Crystal record: P8Te9 (R-3m)

This crystal was derived from Sb8S9 (R-3m; itself a constructed crystal) by replacing Sb by P, then replacing S by Te.

How was it computed?
Structure relaxed by r2SCAN+D3(BJ) in the program VASP. Relaxed separately: rev-vdW-DF2 (VASP).

Computing times, on virtual CPUs of a shared Intel Xeon server
Method | k-points | One run
r2SCAN+D3(BJ) (VASP) | 10×10×10 | 5.3 min on 16 CPUs
rev-vdW-DF2 (VASP) | 10×10×10 | 5 min on 16 CPUs
HSE06+D3(BJ) (VASP) | 6×6×6 | 3.6 h on 16 CPUs
One run is the wall time to compute the 17-atom cell from scratch, at fixed geometry with those k-points, plus any analysis of its bands, orbitals and charges, which differs between methods.

An atom moved by 0.9 Å as the cell relaxed, so its bonds may not be those that it was built with. The formation energy's elemental references include orthorhombic P. The density of states is a broadened average over interpolated bands, and can be 20% or more from the value at the Fermi level itself.

Where are the atoms?
{"space_group": "R-3m (No. 166, hexagonal axes)", "abc_angstrom": [3.868, 3.868, 94.933], "angles": [90, 90, 120], "sites": [["Te", "3a", 0, 0, 0], ["Te", "6c", 0, 0, 0.0684], ["Te", "6c", 0, 0, 0.2299], ["Te", "6c", 0, 0, 0.2984], ["Te", "6c", 0, 0, 0.4721], ["P", "6c", 0, 0, 0.1225], ["P", "6c", 0, 0, 0.1721], ["P", "6c", 0, 0, 0.3519], ["P", "6c", 0, 0, 0.4182]]}

What does the calculation predict?
Method | Formation energy (eV/atom) | Volume per atom (Å³) | Density of states within 0.4 eV of E_F (states/eV per atom)
r2SCAN+D3(BJ) | 0.228 | 24.12 | 0.23
rev-vdW-DF2 | 0.169 | 24.41 | 0.26

It has no band gap in r2SCAN+D3(BJ), and the states at the Fermi level are mainly Te p and P p.

What is known of its stability?
In r2SCAN+D3(BJ) it is unstable against its elements.